Relaxed surfaces of KN8Hf6 (P2/m)

Miller indices refer to the conventional cell with roughly a = 5.6 Å, b = 3.2 Å, c = 12.0 Å, beta = 99.0°. A slab's termination, or an adsorbate's site, needn't be the most stable one. Unless it was free, the lattice is the bulk crystal's, which may come from another functional.

A (001) slab (12 Hf, 2 K and 16 N atoms), relaxed in r2SCAN:
30
Lattice="6.4676 0 0 3.2111 5.6142 0 0 0 27.4772" pbc="T T F"
K 9.615 5.577 8.024
N 1.525 0.885 10.071
N 4.805 0.884 10.07
N 3.153 3.732 10.07
N 6.387 3.705 10.117
Hf 3.166 1.836 10.87
Hf 6.399 1.848 10.963
Hf 4.781 4.637 10.963
Hf 7.994 4.637 10.963
N 4.765 2.764 12.484
N 8.01 2.764 12.486
N 6.376 5.581 12.486
N 9.61 5.574 12.508
Hf 1.546 0.897 13.739
Hf 4.779 0.897 13.739
Hf 3.151 3.704 13.739
Hf 6.385 3.704 13.739
N 3.16 1.833 14.97
N 6.393 1.827 14.991
N 4.76 4.643 14.991
N 8.004 4.643 14.993
Hf 4.776 2.77 16.514
Hf 7.989 2.771 16.514
Hf 6.371 5.559 16.514
Hf 9.604 5.571 16.607
N 1.566 0.908 17.406
N 4.754 0.909 17.407
N 3.149 3.675 17.407
N 6.383 3.702 17.36
K 3.155 1.83 19.453

A (001) slab with K beyond the crystal's formula (6 Hf, 2 K and 8 N atoms), relaxed in r2SCAN:
16
Lattice="3.2451 0 0 0 5.5945 0 0 0 27.4772" pbc="T T F"
K 0 5.581 7.989
N 1.623 4.608 10.031
N 0 1.76 10.083
Hf 0 3.64 10.935
Hf 1.623 0.866 11.01
N 1.623 2.729 12.459
N 0 5.508 12.48
Hf 0 1.787 13.739
Hf 1.623 4.584 13.739
N 1.623 0.845 15.018
N 0 3.66 14.997
Hf 1.623 2.708 16.467
Hf 0 5.528 16.543
N 0 1.813 17.395
N 1.623 4.56 17.446
K 0 3.587 19.489
